Relaxed crystal structures

Mg2SnPBr3 (P4/nmm), relaxed in r2SCAN+rVV10:
{"group": "P4/nmm", "origin": 2, "cell": {"a": 5.374, "c": 13.281}, "sites": [["Mg", "2a", 0.75, 0.25, 0], ["Mg", "2c", 0.25, 0.25, 0.2567], ["Sn", "2b", 0.75, 0.25, 0.5], ["P", "2c", 0.25, 0.25, 0.4389], ["Br", "2c", 0.25, 0.25, 0.0039], ["Br", "4f", 0.75, 0.25, 0.193]]}

Mg2SnPBr3 (P-3m1), relaxed in r2SCAN+rVV10:
{"group": "P-3m1", "cell": {"a": 3.818, "c": 28.894}, "sites": [["Mg", "1a", 0, 0, 0], ["P", "2d", "1/3", "2/3", 0.0558], ["Sn", "2d", "2/3", "1/3", 0.107], ["Br", "2d", "1/3", "2/3", 0.2309], ["Mg", "2c", 0, 0, 0.283], ["Br", "2d", "2/3", "1/3", 0.335], ["Br", "2d", "1/3", "2/3", 0.448], ["Mg", "1b", 0, 0, 0.5]]}

Mg2SnPBr3 (P-3m1), relaxed in r2SCAN+rVV10:
{"group": "P-3m1", "cell": {"a": 3.875, "c": 26.997}, "sites": [["Sn", "2d", "1/3", "2/3", 0.0433], ["P", "2c", 0, 0, 0.0956], ["Mg", "2d", "2/3", "1/3", 0.1552], ["Br", "2d", "1/3", "2/3", 0.2098], ["Br", "2c", 0, 0, 0.3297], ["Mg", "2d", "2/3", "1/3", 0.3846], ["Br", "2d", "1/3", "2/3", 0.4395]]}

Mg2SnPBr3 (P-3m1), relaxed in r2SCAN+rVV10:
{"group": "P-3m1", "cell": {"a": 3.959, "c": 27.901}, "sites": [["Sn", "2d", "1/3", "2/3", 0.0421], ["P", "2c", 0, 0, 0.0871], ["Mg", "2c", 0, 0, 0.1729], ["Br", "2d", "1/3", "2/3", 0.2212], ["Br", "2c", 0, 0, 0.3375], ["Mg", "2d", "2/3", "1/3", 0.3899], ["Br", "2d", "1/3", "2/3", 0.4419]]}

Mg2SnPBr3 (P21/m), relaxed in r2SCAN+rVV10:
{"group": "P2_1/m", "cell": {"a": 13.569, "b": 3.857, "c": 8.682, "beta": 122.16}, "sites": [["Sn", "2e", 0.8819, 0.25, 0.9765], ["P", "2e", 0.1204, 0.25, 0.2411], ["Br", "2e", 0.8814, 0.75, 0.3183], ["Br", "2e", 0.6562, 0.25, 0.3397], ["Br", "2e", 0.4055, 0.75, 0.2919], ["Mg", "2e", 0.1111, 0.75, 0.4523], ["Mg", "2e", 0.356, 0.25, 0.4584]]}

Mg2SnPBr3 (P-3m1), relaxed in r2SCAN+rVV10:
{"group": "P-3m1", "cell": {"a": 3.87, "c": 135.125}, "sites": [["Sn", "2d", "1/3", "2/3", 0.0087], ["P", "2c", 0, 0, 0.0192], ["Mg", "2d", "2/3", "1/3", 0.031], ["P", "2d", "1/3", "2/3", 0.0427], ["Sn", "2c", 0, 0, 0.0532], ["Sn", "2d", "2/3", "1/3", 0.0706], ["P", "2d", "1/3", "2/3", 0.0812], ["Mg", "2c", 0, 0, 0.0928], ["P", "2d", "2/3", "1/3", 0.1046], ["Sn", "2d", "1/3", "2/3", 0.1151], ["Sn", "2c", 0, 0, 0.1325], ["P", "2d", "2/3", "1/3", 0.143], ["Mg", "2d", "1/3", "2/3", 0.155], ["Br", "2c", 0, 0, 0.1659], ["Br", "2d", "2/3", "1/3", 0.1899], ["Mg", "2c", 0, 0, 0.2009], ["Br", "2d", "1/3", "2/3", 0.2119], ["Br", "2d", "2/3", "1/3", 0.2359], ["Mg", "2c", 0, 0, 0.2469], ["Br", "2d", "1/3", "2/3", 0.2579], ["Br", "2d", "2/3", "1/3", 0.2819], ["Mg", "2c", 0, 0, 0.2929], ["Br", "2d", "1/3", "2/3", 0.3039], ["Br", "2d", "2/3", "1/3", 0.328], ["Mg", "2c", 0, 0, 0.3389], ["Br", "2d", "1/3", "2/3", 0.3499], ["Br", "2d", "2/3", "1/3", 0.374], ["Mg", "2c", 0, 0, 0.385], ["Br", "2d", "1/3", "2/3", 0.3959], ["Br", "2d", "2/3", "1/3", 0.42], ["Mg", "2c", 0, 0, 0.431], ["Br", "2d", "1/3", "2/3", 0.442], ["Br", "2d", "2/3", "1/3", 0.466], ["Mg", "2c", 0, 0, 0.477], ["Br", "2d", "1/3", "2/3", 0.488]]}

Mg2SnPBr3 (P-3m1), relaxed in r2SCAN+rVV10:
{"group": "P-3m1", "cell": {"a": 3.839, "c": 81.476}, "sites": [["Sn", "2d", "1/3", "2/3", 0.0119], ["Sn", "2c", 0, 0, 0.041], ["P", "2d", "2/3", "1/3", 0.0582], ["Mg", "2d", "1/3", "2/3", 0.0796], ["P", "2c", 0, 0, 0.0972], ["Sn", "2d", "2/3", "1/3", 0.1167], ["P", "2d", "1/3", "2/3", 0.1351], ["Mg", "2c", 0, 0, 0.1551], ["Br", "2d", "2/3", "1/3", 0.1733], ["Br", "2d", "1/3", "2/3", 0.2131], ["Mg", "2c", 0, 0, 0.2315], ["Br", "2d", "2/3", "1/3", 0.2498], ["Br", "2d", "1/3", "2/3", 0.2898], ["Mg", "2c", 0, 0, 0.3082], ["Br", "2d", "2/3", "1/3", 0.3265], ["Br", "2d", "1/3", "2/3", 0.3666], ["Mg", "2c", 0, 0, 0.3849], ["Br", "2d", "2/3", "1/3", 0.4033], ["Br", "2d", "1/3", "2/3", 0.4433], ["Mg", "2c", 0, 0, 0.4616], ["Br", "2d", "2/3", "1/3", 0.48]]}

Mg2SnPBr3 (P-3m1), relaxed in r2SCAN+rVV10:
{"group": "P-3m1", "cell": {"a": 3.819, "c": 27.589}, "sites": [["Sn", "2d", "1/3", "2/3", 0.0471], ["P", "2d", "2/3", "1/3", 0.1008], ["Mg", "2c", 0, 0, 0.1597], ["Br", "2d", "1/3", "2/3", 0.2139], ["Br", "2d", "2/3", "1/3", 0.3319], ["Mg", "2c", 0, 0, 0.3864], ["Br", "2d", "1/3", "2/3", 0.4409]]}

MgSn2P2 (R-3m), relaxed in r2SCAN+rVV10:
{"group": "R-3m", "cell": {"a": 3.921, "c": 24.79}, "sites": [["Mg", "3a", 0, 0, 0], ["Sn", "6c", 0, 0, 0.2134], ["P", "6c", 0, 0, 0.3966]]}

MgSn2P2 (P-3m1), relaxed in r2SCAN+rVV10:
{"group": "P-3m1", "cell": {"a": 3.819, "c": 8.809}, "sites": [["Mg", "1a", 0, 0, 0], ["P", "2d", "1/3", "2/3", 0.1816], ["Sn", "2d", "2/3", "1/3", 0.3498]]}

Mg2SnPBr3 (P-3m1), relaxed in r2SCAN+rVV10:
{"group": "P-3m1", "cell": {"a": 3.824, "c": 138.026}, "sites": [["Sn", "2d", "1/3", "2/3", 0.0096], ["P", "2d", "2/3", "1/3", 0.0203], ["Mg", "2c", 0, 0, 0.0319], ["P", "2d", "1/3", "2/3", 0.0435], ["Sn", "2d", "2/3", "1/3", 0.0542], ["Sn", "2d", "1/3", "2/3", 0.0734], ["P", "2d", "2/3", "1/3", 0.0842], ["Mg", "2c", 0, 0, 0.0958], ["P", "2d", "1/3", "2/3", 0.1073], ["Sn", "2d", "2/3", "1/3", 0.118], ["Sn", "2d", "1/3", "2/3", 0.1372], ["P", "2d", "2/3", "1/3", 0.1479], ["Mg", "2c", 0, 0, 0.1597], ["Br", "2d", "1/3", "2/3", 0.1705], ["Br", "2d", "2/3", "1/3", 0.1941], ["Mg", "2c", 0, 0, 0.205], ["Br", "2d", "1/3", "2/3", 0.2158], ["Br", "2d", "2/3", "1/3", 0.2395], ["Mg", "2c", 0, 0, 0.2503], ["Br", "2d", "1/3", "2/3", 0.2612], ["Br", "2d", "2/3", "1/3", 0.2848], ["Mg", "2c", 0, 0, 0.2957], ["Br", "2d", "1/3", "2/3", 0.3066], ["Br", "2d", "2/3", "1/3", 0.3302], ["Mg", "2c", 0, 0, 0.3411], ["Br", "2d", "1/3", "2/3", 0.352], ["Br", "2d", "2/3", "1/3", 0.3756], ["Mg", "2c", 0, 0, 0.3865], ["Br", "2d", "1/3", "2/3", 0.3974], ["Br", "2d", "2/3", "1/3", 0.421], ["Mg", "2c", 0, 0, 0.4319], ["Br", "2d", "1/3", "2/3", 0.4428], ["Br", "2d", "2/3", "1/3", 0.4664], ["Mg", "2c", 0, 0, 0.4773], ["Br", "2d", "1/3", "2/3", 0.4882]]}

MgSn2P2 (R-3m), relaxed in r2SCAN+rVV10:
{"group": "R-3m", "cell": {"a": 3.86, "c": 25.819}, "sites": [["Mg", "3a", 0, 0, 0], ["Sn", "6c", 0, 0, 0.1206], ["P", "6c", 0, 0, 0.3966]]}
